Relaxed structures from a DFT study of interstitial H in amorphous In-Ga-Zn oxide (In:Ga:Zn = 2:1:2)

They can include metastable forms and reference structures, such as a clean host or a free molecule. Learned potentials proposed many of the starting structures, and made any amorphous part.

A periodic cell (Ga14HIn28O91Zn28, charge -1), relaxed in HSE06:
162
Lattice="12.7405 0 0 0 12.7405 0 0 0 12.7405" pbc="T T T"
O 5.988 7.263 0.085
Ga 3.242 1.434 0.322
Ga 8.086 11.683 0.254
O 2.213 12.612 0.342
O 1.299 9.671 0.565
In 1.654 4.814 0.657
In 11.061 5.409 0.73
O 11.896 11.984 0.661
O 12.606 3.682 0.819
O 3.023 3.203 1.033
O 0.426 6.511 1.027
O 9.713 7.213 1.01
Zn 4.269 7.734 0.961
Ga 8.335 2.52 1.114
O 7.794 0.519 1.199
O 10.103 1.842 1.24
In 7.707 6.461 1.293
O 9.379 10.875 1.349
O 3.427 5.986 1.42
In 4.807 4.28 1.452
O 8.997 4.437 1.59
O 6.501 2.725 1.838
In 5.85 0.653 1.891
In 0.196 10.739 2.048
O 7.588 8.488 2.116
In 10.185 0.011 2.2
O 3.761 1.031 2.247
In 9.626 8.95 2.2
O 6.346 5.404 2.435
O 11.757 8.961 2.481
O 4.471 8.617 2.669
O 11.391 5.35 2.785
In 12.567 3.478 2.911
Zn 12.645 7.069 2.876
O 5.387 11.61 2.945
Zn 3.39 12.033 3.022
O 1.695 4.381 3.106
Ga 9.732 4.291 3.328
In 6.233 9.451 3.328
O 1.925 10.789 3.292
O 0.787 1.697 3.436
Ga 6.638 3.833 3.423
O 11.631 11.797 3.366
In 2.721 2.457 3.461
In 2.964 5.956 3.468
Zn 2.85 9.086 3.524
O 4.553 3.619 3.564
O 1.706 7.553 3.687
O 8.28 3.084 3.82
O 8.884 0.043 3.883
O 10.906 3 3.943
O 9.566 9.142 4.335
Zn 12.255 0.561 4.427
Zn 11.53 9.187 4.519
Zn 8.998 11.044 4.636
O 9.414 5.61 4.672
O 12.156 7.258 4.805
O 7.029 10.634 4.869
O 6.57 7.962 5.032
O 3.491 12.412 4.965
O 6.132 1.401 5.132
In 8.293 1.458 5.242
O 6.483 4.373 5.224
In 5.53 12.12 5.229
O 3.766 5.971 5.291
H 10.927 0.98 5.454
Ga 11.028 6.039 5.514
Zn 1.092 7.947 5.639
O 2.951 9.248 5.649
In 1.964 11.116 5.562
O 2.871 2.502 5.659
In 4.887 2.995 5.707
O 0.157 9.815 5.716
In 8.542 7.916 5.827
Zn 11.134 2.671 5.869
In 5.737 6.217 5.9
O 0.485 12.564 5.93
Zn 8.327 4.542 5.952
O 11.781 4.615 6.323
O 9.976 11.195 6.353
O 9.213 2.899 6.521
Zn 6.157 9.326 6.506
O 10.263 7.241 6.707
In 1.697 1.275 6.89
Zn 2.88 5.323 6.859
O 7.665 6.169 6.942
O 5.304 10.927 6.961
O 7.635 0.087 7.061
In 11.908 11.146 7.067
O 12.558 2.329 7.248
O 4.723 4.484 7.262
O 1.952 7.182 7.321
O 5.01 7.671 7.339
Ga 3.274 8.463 7.275
O 7.951 9.359 7.344
Ga 8.493 11.184 7.403
O 2.271 11.858 7.615
Ga 12.736 4.181 7.837
O 6.911 2.754 8.118
O 1.77 4.557 8.162
O 4.708 0.702 8.251
Ga 6.509 0.934 8.308
Zn 8.863 2.875 8.445
In 11.155 7.708 8.45
O 11.995 9.512 8.472
In 4.075 11.372 8.512
Ga 5.711 4.021 8.713
Zn 8.273 6.098 8.781
O 3.392 9.402 8.829
O 12.112 12.286 8.761
O 12.276 6.044 8.879
O 1.757 1.448 8.998
Ga 5.276 7.238 9.113
In 11.734 1.496 9.155
O 8.76 11.105 9.194
Zn 1.275 12.26 9.245
O 9.67 1.373 9.348
O 12.246 3.514 9.544
O 9.136 4.497 9.522
O 6.322 5.667 9.455
In 1.598 6.24 9.489
O 9.343 7.588 9.502
Zn 8.116 9.246 9.511
Zn 3.608 1.461 9.687
O 3.708 6.686 9.897
O 6.238 8.557 9.907
O 4.873 3.059 9.998
O 6.959 0.454 10.068
Ga 8.771 12.701 10.098
Zn 12.731 9.799 10.173
Zn 11.349 5.031 10.36
Zn 3.165 8.488 10.531
Zn 1.106 2.806 10.597
O 1.226 8.064 10.612
O 3.953 11.796 10.579
O 1.073 11.232 10.846
Zn 3.573 4.033 11.155
O 1.797 4.81 11.221
O 12.432 1.476 11.263
Ga 8.799 4.257 11.345
Zn 5.606 12.422 11.307
O 2.788 2.135 11.363
Zn 6.216 5.878 11.467
Zn 5.995 2.596 11.64
In 9.68 7.737 11.63
O 8.327 9.27 11.605
O 11.368 9.278 11.639
O 11.412 6.543 11.659
O 9.338 12.203 11.742
O 10.518 4.03 11.903
O 8.158 5.911 11.887
In 6.264 9.135 11.934
O 7.858 2.862 12.035
In 2.713 10.829 12.138
O 5.212 4.406 12.184
O 4.021 9.138 12.17
Zn 0.452 12.706 12.163
Zn 10.693 10.926 12.309
In 0.205 8.073 12.461
O 6.412 11.125 12.54
O 5.097 1.119 12.605
Zn 11.366 2.377 12.603

A periodic cell (Ga14HIn28O91Zn28, charge +1), relaxed in r2SCAN:
162
Lattice="12.7405 0 0 0 12.7405 0 0 0 12.7405" pbc="T T T"
O 5.909 7.302 0.079
Ga 8.179 11.284 0.074
Ga 3.299 1.426 0.335
O 2.229 12.622 0.396
O 1.292 9.653 0.575
In 1.717 4.797 0.729
O 11.93 12.112 0.712
In 11.131 5.427 0.848
Ga 8.204 2.172 0.889
O 12.686 3.659 0.883
Zn 4.171 7.774 0.956
O 7.912 0.296 1.107
O 3.089 3.171 1.096
O 0.35 6.483 1.148
O 9.703 7.153 1.131
In 7.577 6.761 1.301
O 9.5 10.795 1.317
O 8.829 4.021 1.415
In 4.908 4.224 1.435
O 3.488 5.966 1.407
O 10.109 1.897 1.464
H 8.007 4.455 1.738
In 5.918 0.407 1.791
O 6.564 2.511 1.909
In 0.231 10.793 2.043
O 7.594 8.664 2.134
O 3.892 0.985 2.223
In 10.117 12.642 2.216
O 6.636 5.207 2.306
In 9.692 8.942 2.278
O 11.824 9.016 2.477
O 4.494 8.479 2.728
O 11.08 4.704 2.845
Ga 9.898 3.258 2.934
Zn 0.153 7.36 2.854
In 12.731 3.395 3.008
O 5.331 11.5 2.991
Zn 3.351 12.08 3.035
O 1.774 4.434 3.133
O 1.026 1.617 3.269
O 1.93 10.814 3.323
In 2.9 2.464 3.432
In 6.2 9.481 3.414
O 11.614 11.754 3.411
O 4.665 3.678 3.549
Ga 6.687 3.665 3.483
In 3.088 6.018 3.479
Zn 2.97 9.176 3.622
O 1.837 7.629 3.763
O 8.894 0.097 3.95
O 8.406 3.052 3.97
O 11.181 2.284 4.089
Zn 12.418 0.567 4.196
O 9.604 9.235 4.37
Zn 11.545 9.27 4.563
O 12.196 7.281 4.66
Zn 8.988 11.077 4.676
O 9.324 6.005 4.768
O 7.033 10.703 4.938
O 3.448 12.517 4.98
O 6.575 7.985 5.058
O 6.113 1.448 5.151
O 6.554 4.354 5.234
O 3.827 5.978 5.326
In 5.484 12.153 5.28
In 8.248 1.411 5.412
Ga 11.009 6.179 5.478
In 1.913 11.194 5.575
O 2.872 2.604 5.658
Zn 1.074 7.957 5.663
O 3.023 9.373 5.67
In 4.905 3.043 5.8
Zn 8.456 4.604 5.803
In 8.596 7.834 5.796
O 0.177 9.845 5.763
Zn 11.139 2.893 5.924
O 0.364 12.691 5.883
In 5.799 6.215 5.972
O 11.796 4.743 6.282
O 9.962 11.423 6.38
Zn 6.192 9.353 6.528
O 9.273 2.929 6.561
O 10.447 7.49 6.7
Zn 2.866 5.35 6.844
In 1.658 1.359 6.875
O 7.704 6.154 7.031
O 5.33 10.956 7.022
O 7.599 0.13 7.108
In 11.885 11.191 7.105
O 12.488 2.411 7.235
O 4.747 4.566 7.299
O 1.955 7.22 7.3
Ga 3.292 8.502 7.26
O 8.002 9.37 7.329
O 5.028 7.716 7.371
Ga 8.474 11.211 7.414
O 2.202 11.954 7.606
Ga 12.697 4.287 7.866
O 6.927 2.793 8.143
O 1.759 4.588 8.158
O 4.671 0.754 8.258
Ga 6.477 0.98 8.356
Zn 8.869 2.972 8.497
In 11.158 7.766 8.546
O 11.983 9.589 8.529
In 4.02 11.412 8.506
Ga 5.74 4.078 8.738
O 3.325 9.445 8.826
O 12.086 12.348 8.794
Zn 8.289 6.12 8.855
O 12.259 6.061 8.927
O 1.692 1.526 9.006
Ga 5.28 7.258 9.138
In 11.711 1.56 9.185
O 8.674 11.12 9.224
O 9.641 1.418 9.347
Zn 1.242 12.331 9.274
Zn 8.081 9.251 9.413
O 6.34 5.702 9.514
In 1.607 6.257 9.51
O 12.233 3.569 9.575
O 9.188 4.554 9.64
O 9.31 7.658 9.605
Zn 3.551 1.519 9.669
O 3.712 6.718 9.936
O 6.271 8.584 9.919
O 4.824 3.095 9.957
O 6.944 0.501 10.106
Ga 8.771 12.738 10.109
Zn 0.014 9.851 10.2
Zn 11.295 5.052 10.418
Zn 3.123 8.529 10.51
Zn 1.095 2.869 10.639
O 1.197 8.086 10.626
O 3.94 11.773 10.591
O 1.041 11.308 10.883
Zn 3.58 4.062 11.167
O 12.414 1.539 11.31
O 1.808 4.835 11.273
Zn 5.599 12.41 11.28
O 2.783 2.146 11.388
Zn 5.986 2.534 11.49
Ga 8.797 4.279 11.475
Zn 6.209 5.883 11.499
O 11.391 6.574 11.731
In 9.662 7.821 11.718
O 11.354 9.308 11.662
O 9.4 12.183 11.721
O 7.867 2.743 11.878
In 6.139 9.19 11.913
O 8.269 9.404 11.858
O 10.527 4.051 12.034
O 8.139 5.947 11.988
In 2.691 10.848 12.146
Zn 0.508 0.082 12.203
O 5.265 4.354 12.166
O 3.958 9.128 12.184
Zn 10.861 11.027 12.283
In 0.176 8.06 12.477
O 5.139 1.112 12.57
O 6.341 11.156 12.605
Zn 11.423 2.418 12.697

A periodic cell (Ga14HIn28O91Zn28, charge +1), relaxed in HSE06:
162
Lattice="12.7405 0 0 0 12.7405 0 0 0 12.7405" pbc="T T T"
O 5.914 7.314 0.081
Ga 8.168 11.281 0.085
Ga 3.296 1.43 0.327
O 2.243 12.62 0.369
O 1.276 9.658 0.563
In 1.718 4.806 0.729
O 11.936 12.087 0.7
In 11.135 5.436 0.84
Ga 8.2 2.16 0.891
O 12.698 3.669 0.87
Zn 4.184 7.785 0.974
O 7.892 0.292 1.112
O 3.092 3.188 1.077
O 0.348 6.491 1.145
O 9.696 7.16 1.131
In 7.578 6.767 1.295
O 9.483 10.796 1.335
O 8.818 3.996 1.415
In 4.895 4.24 1.443
O 3.485 5.972 1.438
O 10.103 1.88 1.472
H 7.999 4.439 1.716
In 5.903 0.431 1.788
O 6.563 2.508 1.912
In 0.222 10.788 2.041
O 3.874 0.995 2.212
O 7.599 8.646 2.159
In 10.104 12.637 2.227
O 6.639 5.205 2.281
In 9.686 8.94 2.283
O 11.812 9.023 2.493
O 4.503 8.55 2.718
O 11.075 4.691 2.808
Ga 9.894 3.251 2.932
Zn 0.147 7.374 2.858
In 12.723 3.391 2.98
O 5.35 11.53 2.977
Zn 3.36 12.072 3.023
O 1.763 4.418 3.13
O 1.021 1.631 3.247
O 1.919 10.815 3.31
In 2.889 2.458 3.423
In 6.211 9.5 3.402
O 11.62 11.782 3.386
O 4.663 3.657 3.538
Ga 6.695 3.676 3.466
In 3.053 5.993 3.496
Zn 2.96 9.177 3.622
O 1.844 7.619 3.75
O 8.91 0.104 3.973
O 8.402 3.052 3.969
O 11.191 2.313 4.091
Zn 12.427 0.579 4.192
O 9.595 9.23 4.368
Zn 11.534 9.251 4.579
O 12.211 7.281 4.681
Zn 8.98 11.077 4.694
O 9.345 6.008 4.794
O 7.017 10.71 4.926
O 3.455 12.481 4.961
O 6.585 7.988 5.06
O 6.107 1.446 5.196
O 6.546 4.369 5.211
O 3.845 5.941 5.311
In 5.477 12.156 5.275
In 8.234 1.415 5.413
Ga 11.02 6.197 5.51
O 2.882 2.562 5.641
In 1.91 11.202 5.569
Zn 1.095 7.989 5.663
O 2.967 9.356 5.677
In 4.895 3.063 5.765
Zn 8.447 4.604 5.798
In 8.596 7.828 5.796
O 0.164 9.869 5.764
Zn 11.133 2.912 5.933
O 0.379 12.7 5.877
In 5.804 6.225 5.96
O 11.783 4.757 6.319
O 9.975 11.401 6.39
Zn 6.205 9.366 6.517
O 9.261 2.92 6.559
O 10.442 7.513 6.711
In 1.648 1.362 6.874
Zn 2.888 5.383 6.875
O 7.697 6.156 7.03
O 5.293 10.947 6.993
O 7.618 0.124 7.118
In 11.891 11.19 7.109
O 12.49 2.42 7.24
O 4.757 4.547 7.288
O 1.97 7.222 7.3
Ga 3.294 8.509 7.268
O 8.003 9.38 7.324
O 5.022 7.708 7.363
Ga 8.496 11.214 7.428
O 2.216 11.959 7.594
Ga 12.705 4.287 7.879
O 6.934 2.785 8.17
O 1.756 4.609 8.172
O 4.69 0.736 8.279
Ga 6.489 0.973 8.359
Zn 8.873 2.954 8.507
In 11.158 7.773 8.549
O 11.98 9.589 8.534
In 4.022 11.415 8.501
Ga 5.741 4.071 8.732
O 3.34 9.45 8.824
O 12.102 12.368 8.766
Zn 8.286 6.11 8.86
O 12.259 6.079 8.945
O 1.704 1.531 8.99
Ga 5.28 7.253 9.125
In 11.717 1.562 9.189
O 8.694 11.11 9.231
Zn 1.25 12.334 9.259
O 9.657 1.403 9.358
Zn 8.084 9.241 9.404
O 6.331 5.699 9.511
In 1.601 6.253 9.529
O 12.232 3.569 9.577
O 9.32 7.652 9.609
Zn 3.558 1.544 9.65
O 9.186 4.547 9.653
O 3.708 6.723 9.915
O 6.274 8.569 9.918
O 4.831 3.107 9.964
O 6.956 0.478 10.099
Ga 8.775 12.727 10.115
Zn 0.021 9.838 10.206
Zn 11.28 5.054 10.414
Zn 3.128 8.524 10.505
Zn 1.094 2.866 10.644
O 1.201 8.074 10.637
O 3.95 11.744 10.584
O 1.054 11.302 10.865
Zn 3.581 4.055 11.184
O 12.416 1.535 11.308
O 1.814 4.847 11.287
Zn 5.597 12.405 11.277
O 2.785 2.151 11.381
Zn 5.98 2.548 11.509
Ga 8.797 4.274 11.488
Zn 6.211 5.883 11.503
O 11.382 6.576 11.743
In 9.665 7.822 11.721
O 11.358 9.297 11.666
O 9.385 12.163 11.727
O 7.865 2.742 11.886
In 6.137 9.184 11.898
O 8.267 9.378 11.878
O 10.525 4.058 12.044
O 8.134 5.937 11.998
In 2.689 10.846 12.135
Zn 0.505 0.061 12.195
O 5.261 4.363 12.182
O 3.955 9.133 12.18
Zn 10.843 11.01 12.296
In 0.177 8.059 12.475
O 5.135 1.109 12.568
O 6.346 11.135 12.582
Zn 11.425 2.426 12.694

A periodic cell (Ga14HIn28O91Zn28, charge +1), relaxed in r2SCAN:
162
Lattice="12.7405 0 0 0 12.7405 0 0 0 12.7405" pbc="T T T"
O 5.971 7.24 0.105
Ga 3.244 1.42 0.33
Ga 8.08 11.675 0.252
O 2.202 12.588 0.381
O 1.299 9.596 0.552
O 11.886 12.029 0.645
In 1.639 4.801 0.685
In 11.028 5.388 0.697
O 12.558 3.683 0.803
O 0.329 6.5 1.042
O 9.747 7.175 1.044
Zn 4.241 7.724 0.961
Ga 8.322 2.518 1.121
O 3.022 3.185 1.068
O 7.838 0.514 1.258
O 10.127 1.886 1.281
In 7.704 6.459 1.315
O 9.384 10.89 1.349
In 4.831 4.291 1.414
O 3.393 5.981 1.42
O 9.033 4.386 1.638
O 6.471 2.734 1.844
In 5.86 0.628 1.893
In 0.219 10.764 1.964
O 7.59 8.504 2.08
In 10.144 0.031 2.214
O 3.793 1.014 2.248
In 9.624 8.966 2.176
O 11.773 9.025 2.444
O 6.352 5.407 2.464
O 4.5 8.615 2.648
Zn 0.238 7.485 2.696
O 11.346 5.122 2.81
In 12.579 3.282 2.852
O 5.349 11.591 2.983
Zn 3.346 12.043 3.022
O 1.627 4.358 3.106
O 0.923 1.561 3.212
In 6.251 9.472 3.329
O 1.895 10.784 3.302
In 2.79 2.479 3.424
Ga 6.615 3.825 3.445
Ga 9.697 4.076 3.396
H 11.612 5.879 3.374
O 11.593 11.723 3.351
In 3.005 5.871 3.493
O 4.525 3.73 3.586
Zn 2.967 9.134 3.595
O 1.826 7.581 3.743
O 8.237 2.976 3.817
O 8.989 0.084 3.987
O 10.957 2.749 4.007
Zn 12.625 0.32 4.145
O 9.568 9.161 4.319
O 12.117 7.133 4.527
Zn 11.512 9.182 4.494
Zn 9.001 11.051 4.641
O 9.488 5.449 4.709
O 7.044 10.665 4.887
O 6.568 7.985 5.039
O 3.402 12.461 4.976
O 6.051 1.408 5.093
In 5.463 12.114 5.224
In 8.189 1.427 5.313
O 6.508 4.352 5.255
O 3.756 6.025 5.333
O 2.815 2.55 5.635
Ga 11.02 6.091 5.562
Zn 1.046 7.873 5.603
O 3.032 9.302 5.649
In 1.925 11.091 5.582
O 0.145 9.733 5.704
In 4.856 3.005 5.76
Zn 11.157 2.861 5.904
In 5.75 6.222 5.911
In 8.532 7.994 5.861
O 0.364 12.581 5.897
Zn 8.327 4.531 6.025
O 11.861 4.698 6.328
O 9.944 11.265 6.372
O 9.26 2.86 6.521
Zn 6.11 9.334 6.518
O 10.366 7.422 6.631
In 1.686 1.265 6.87
Zn 2.862 5.322 6.861
O 7.724 6.197 6.937
O 5.314 10.961 6.984
O 7.59 0.128 7.072
In 11.87 11.102 7.08
O 12.494 2.32 7.19
O 4.715 4.521 7.274
O 1.9 7.183 7.275
O 5.009 7.683 7.349
Ga 3.252 8.446 7.257
O 7.915 9.388 7.372
Ga 8.444 11.216 7.412
O 2.202 11.878 7.598
Ga 0.016 4.189 7.86
O 6.896 2.777 8.077
O 4.644 0.734 8.22
O 1.794 4.535 8.185
Ga 6.45 0.963 8.323
Zn 8.844 2.879 8.449
In 11.146 7.7 8.498
O 11.995 9.505 8.477
In 4.03 11.378 8.503
Ga 5.696 4.034 8.727
Zn 8.239 6.118 8.808
O 3.345 9.405 8.811
O 12.088 12.261 8.774
O 12.262 6.014 8.869
O 1.698 1.462 8.988
Ga 5.266 7.255 9.13
In 11.713 1.48 9.15
O 8.699 11.137 9.211
Zn 1.252 12.276 9.266
O 9.643 1.393 9.357
O 12.235 3.496 9.533
O 9.131 4.509 9.51
O 6.325 5.678 9.459
In 1.591 6.234 9.501
O 9.305 7.611 9.497
Zn 8.08 9.28 9.528
Zn 3.562 1.452 9.694
O 3.694 6.684 9.9
O 6.231 8.566 9.936
O 4.847 3.043 9.983
O 6.914 0.514 10.088
Ga 8.729 12.736 10.113
Zn 12.7 9.861 10.166
Zn 11.295 5.006 10.326
Zn 3.153 8.5 10.521
Zn 1.083 2.82 10.616
O 1.212 8.075 10.567
O 3.921 11.821 10.57
O 1.06 11.25 10.865
Zn 3.556 4.037 11.137
O 1.774 4.802 11.241
O 12.416 1.479 11.258
Ga 8.768 4.243 11.332
Zn 5.579 12.421 11.306
O 2.761 2.123 11.373
Zn 6.209 5.893 11.466
Zn 5.987 2.568 11.603
O 11.388 6.541 11.612
In 9.645 7.743 11.635
O 8.317 9.31 11.642
O 11.332 9.302 11.617
O 9.327 12.249 11.755
O 10.494 4.008 11.877
O 8.163 5.91 11.902
O 7.843 2.843 12.04
In 6.249 9.139 11.981
O 5.208 4.399 12.144
In 2.713 10.812 12.142
Zn 0.468 0.002 12.162
O 4.015 9.12 12.169
Zn 10.689 10.963 12.284
In 0.16 8.043 12.38
O 5.096 1.116 12.606
Zn 11.32 2.344 12.57
O 6.382 11.156 12.579

A periodic cell (Ga14HIn28O91Zn28, charge +1), relaxed in HSE06:
162
Lattice="12.7405 0 0 0 12.7405 0 0 0 12.7405" pbc="T T T"
O 5.97 7.261 0.097
Ga 3.243 1.422 0.319
Ga 8.073 11.667 0.261
O 2.217 12.585 0.356
O 1.284 9.596 0.538
O 11.898 11.996 0.626
In 1.637 4.808 0.688
In 11.016 5.385 0.712
O 12.557 3.698 0.827
O 3.027 3.203 1.04
O 0.342 6.505 1.039
Zn 4.244 7.737 0.967
Ga 8.334 2.505 1.116
O 9.725 7.173 1.055
O 7.824 0.496 1.262
O 10.12 1.84 1.273
In 7.683 6.493 1.306
In 4.825 4.292 1.427
O 3.399 5.983 1.439
O 9.373 10.877 1.36
O 9.057 4.347 1.648
O 6.493 2.72 1.849
In 5.85 0.639 1.875
In 0.206 10.751 1.956
O 7.589 8.503 2.11
In 10.122 0.014 2.226
O 3.784 1.029 2.229
In 9.616 8.959 2.191
O 6.37 5.391 2.435
O 11.758 9.027 2.454
O 4.499 8.651 2.647
Zn 0.223 7.485 2.696
O 11.353 5.141 2.812
In 12.594 3.307 2.867
O 5.355 11.619 2.967
Zn 3.346 12.046 2.998
O 1.648 4.354 3.11
O 0.927 1.591 3.22
In 6.247 9.478 3.327
O 1.881 10.794 3.282
O 11.6 11.749 3.321
In 2.795 2.474 3.426
Ga 6.629 3.824 3.434
Ga 9.706 4.066 3.401
H 11.593 5.898 3.379
In 2.984 5.885 3.493
O 4.546 3.689 3.57
Zn 2.949 9.146 3.585
O 1.822 7.584 3.732
O 8.238 2.991 3.863
O 8.995 0.091 4.01
O 10.981 2.775 4.015
Zn 12.641 0.324 4.131
O 9.555 9.159 4.326
O 12.115 7.135 4.534
Zn 11.5 9.168 4.505
O 9.505 5.438 4.711
Zn 8.981 11.053 4.661
O 7.019 10.672 4.871
O 3.402 12.44 4.946
O 6.577 7.99 5.045
O 6.051 1.406 5.156
O 6.493 4.375 5.238
In 5.447 12.121 5.208
In 8.18 1.424 5.329
O 3.78 5.978 5.308
O 2.83 2.518 5.628
Ga 11.02 6.094 5.566
Zn 1.059 7.907 5.597
O 2.988 9.298 5.646
In 1.927 11.105 5.576
In 4.852 3.026 5.738
O 0.135 9.755 5.703
Zn 11.14 2.887 5.922
In 5.755 6.236 5.899
In 8.529 7.998 5.874
O 0.377 12.588 5.886
Zn 8.316 4.525 6
O 11.849 4.714 6.36
O 9.955 11.253 6.379
O 9.246 2.854 6.533
Zn 6.119 9.355 6.512
O 10.358 7.422 6.632
In 1.668 1.275 6.866
Zn 2.88 5.352 6.88
O 7.724 6.198 6.931
O 5.271 10.96 6.95
O 7.612 0.121 7.093
In 11.876 11.106 7.078
O 12.494 2.331 7.196
O 4.719 4.505 7.272
O 1.914 7.185 7.256
O 5 7.68 7.335
Ga 3.251 8.456 7.253
O 7.918 9.401 7.364
Ga 8.471 11.219 7.432
O 2.216 11.894 7.582
Ga 0.02 4.191 7.871
O 6.901 2.772 8.107
O 4.665 0.718 8.245
O 1.787 4.558 8.192
Ga 6.463 0.958 8.329
Zn 8.846 2.867 8.468
In 11.147 7.703 8.49
O 11.982 9.508 8.475
In 4.03 11.383 8.495
Ga 5.697 4.033 8.726
O 12.103 12.286 8.74
Zn 8.242 6.105 8.806
O 3.345 9.414 8.796
O 12.262 6.034 8.894
O 1.708 1.471 8.972
Ga 5.262 7.25 9.111
In 11.716 1.485 9.159
O 8.72 11.125 9.222
Zn 1.257 12.282 9.248
O 9.656 1.379 9.367
O 12.233 3.498 9.535
O 9.128 4.503 9.53
O 6.317 5.68 9.457
In 1.588 6.225 9.521
O 9.32 7.597 9.497
Zn 8.091 9.267 9.535
Zn 3.567 1.489 9.667
O 3.687 6.693 9.874
O 6.222 8.561 9.918
O 4.853 3.059 9.993
O 6.927 0.493 10.085
Ga 8.735 12.724 10.121
Zn 12.704 9.84 10.167
Zn 11.29 5.008 10.335
Zn 3.151 8.501 10.502
Zn 1.084 2.817 10.618
O 1.21 8.061 10.574
O 3.933 11.776 10.564
O 1.067 11.243 10.841
Zn 3.558 4.024 11.17
O 12.42 1.48 11.26
O 1.779 4.807 11.256
Zn 5.577 12.411 11.299
O 2.764 2.122 11.364
Ga 8.773 4.244 11.35
Zn 6.209 5.892 11.47
Zn 5.989 2.577 11.617
O 11.375 6.533 11.644
In 9.648 7.731 11.638
O 8.304 9.264 11.637
O 11.334 9.281 11.618
O 9.314 12.22 11.759
O 10.496 4.01 11.893
O 8.156 5.902 11.92
In 6.232 9.14 11.946
O 7.849 2.843 12.044
In 2.704 10.81 12.127
O 5.213 4.403 12.166
O 4.001 9.124 12.158
Zn 0.468 12.723 12.151
Zn 10.681 10.942 12.291
In 0.161 8.036 12.379
O 5.096 1.113 12.599
Zn 11.329 2.349 12.586
O 6.392 11.134 12.557

A periodic cell (Ga14HIn28O91Zn28, charge +1), relaxed in r2SCAN:
162
Lattice="12.7405 0 0 0 12.7405 0 0 0 12.7405" pbc="T T T"
O 5.908 7.253 0.066
Ga 8.089 11.626 0.228
Ga 3.195 1.48 0.36
O 2.19 12.62 0.351
In 1.708 4.883 0.451
O 1.28 9.67 0.544
O 12.73 3.671 0.654
In 11.154 5.446 0.732
O 11.863 12.051 0.667
O 0.371 6.507 1.044
O 9.725 7.122 1.039
Zn 4.228 7.658 1.012
Ga 8.306 2.461 1.077
O 2.866 3.213 1.136
O 7.855 0.516 1.208
O 10.144 1.942 1.313
In 7.626 6.49 1.27
O 9.377 10.873 1.356
In 4.747 4.145 1.548
O 3.324 5.925 1.483
O 8.665 4.309 1.846
In 5.878 0.613 1.855
O 6.444 2.708 1.941
O 7.591 8.511 2.046
In 0.2 10.786 2.006
In 10.14 0.024 2.203
O 3.819 0.968 2.185
In 9.638 8.931 2.169
O 6.225 5.456 2.416
O 11.779 8.99 2.413
O 4.5 8.679 2.608
In 12.699 3.199 2.689
O 11.356 4.854 2.705
Zn 0.121 7.284 2.811
Zn 3.388 11.893 2.816
O 5.372 11.572 2.938
O 0.96 1.456 3.127
Ga 7.12 4 3.199
In 6.264 9.465 3.313
O 1.933 10.72 3.256
Ga 9.901 3.9 3.359
O 11.597 11.757 3.382
O 4.102 3.714 3.625
In 2.962 5.679 3.569
Zn 2.93 9.01 3.587
O 1.829 7.449 3.728
In 2.833 1.959 3.778
O 8.441 2.862 3.895
O 1.293 4.387 3.884
O 8.949 0.044 3.958
O 11.207 2.44 4.045
Zn 12.322 0.588 4.217
O 9.576 9.154 4.32
Zn 11.533 9.275 4.456
O 12.15 7.3 4.638
Zn 8.986 11.026 4.627
H 0.768 4.603 4.68
O 9.595 5.292 4.668
O 3.353 12.62 4.751
O 7.017 10.679 4.878
O 6.588 4.412 5.003
O 6.636 7.994 5.002
O 6.066 1.41 5.107
In 5.426 12.151 5.144
In 8.215 1.371 5.358
Ga 11.098 6.048 5.416
O 3.793 6.108 5.35
In 1.894 11.202 5.461
In 4.947 3.127 5.584
Zn 1.09 7.952 5.61
O 2.917 9.329 5.616
O 0.15 9.846 5.675
O 2.91 2.504 5.839
Zn 11.201 2.889 5.913
In 5.798 6.244 5.851
In 8.57 7.974 5.871
O 0.354 12.697 5.85
Zn 8.361 4.497 5.967
O 12.094 4.704 6.164
O 9.962 11.307 6.345
Zn 6.16 9.401 6.466
O 9.321 2.851 6.553
O 10.316 7.214 6.636
O 5.124 10.934 6.816
Zn 2.939 5.341 6.862
O 7.719 6.142 6.911
In 1.647 1.299 6.969
In 11.898 11.159 7.049
O 7.592 0.103 7.096
O 4.842 4.559 7.182
Ga 3.298 8.511 7.221
O 12.49 2.368 7.267
O 1.949 7.235 7.301
O 5.055 7.746 7.311
O 7.941 9.406 7.354
Ga 8.506 11.222 7.427
O 2.196 11.92 7.537
Ga 0.038 4.246 7.861
O 6.95 2.779 8.073
O 1.832 4.566 8.154
O 4.675 0.715 8.279
Ga 6.471 0.981 8.338
In 11.136 7.699 8.433
O 11.963 9.518 8.441
Zn 8.888 2.906 8.469
In 4.022 11.408 8.473
Ga 5.748 4.055 8.675
O 12.095 12.297 8.746
O 12.266 6.019 8.821
Zn 8.259 6.115 8.786
O 3.351 9.447 8.796
O 1.702 1.444 9.072
Ga 5.303 7.295 9.091
In 11.716 1.511 9.178
O 8.745 11.135 9.224
Zn 1.251 12.248 9.252
O 9.652 1.41 9.393
In 1.614 6.323 9.406
O 9.176 4.532 9.546
O 6.34 5.699 9.455
O 9.312 7.619 9.491
Zn 8.096 9.291 9.549
O 12.254 3.543 9.565
Zn 3.586 1.432 9.748
O 4.886 3.09 9.947
O 3.734 6.724 9.869
O 6.234 8.627 9.907
O 6.935 0.506 10.096
Zn 12.693 9.828 10.137
Ga 8.745 12.739 10.125
Zn 11.308 5.032 10.353
Zn 3.17 8.527 10.504
Zn 1.095 2.82 10.616
O 1.215 8.106 10.574
O 3.9 11.867 10.557
O 1.028 11.243 10.851
Zn 3.596 4.09 11.047
O 1.823 4.872 11.096
O 12.402 1.486 11.265
Zn 5.567 12.455 11.304
O 2.793 2.205 11.388
Ga 8.76 4.283 11.36
Zn 6.133 5.854 11.472
Zn 5.961 2.614 11.611
O 11.421 6.564 11.61
In 9.648 7.741 11.636
O 11.323 9.3 11.616
O 8.299 9.306 11.668
O 9.344 12.242 11.763
O 8.104 5.93 11.895
O 7.832 2.859 12.028
O 10.461 4.068 11.992
In 6.207 9.154 11.964
In 2.699 10.836 12.119
O 5.145 4.383 12.236
O 3.992 9.141 12.165
Zn 0.443 12.735 12.163
Zn 10.709 10.96 12.292
In 0.177 8.102 12.418
O 5.082 1.16 12.6
Zn 11.328 2.381 12.566
O 6.369 11.175 12.571
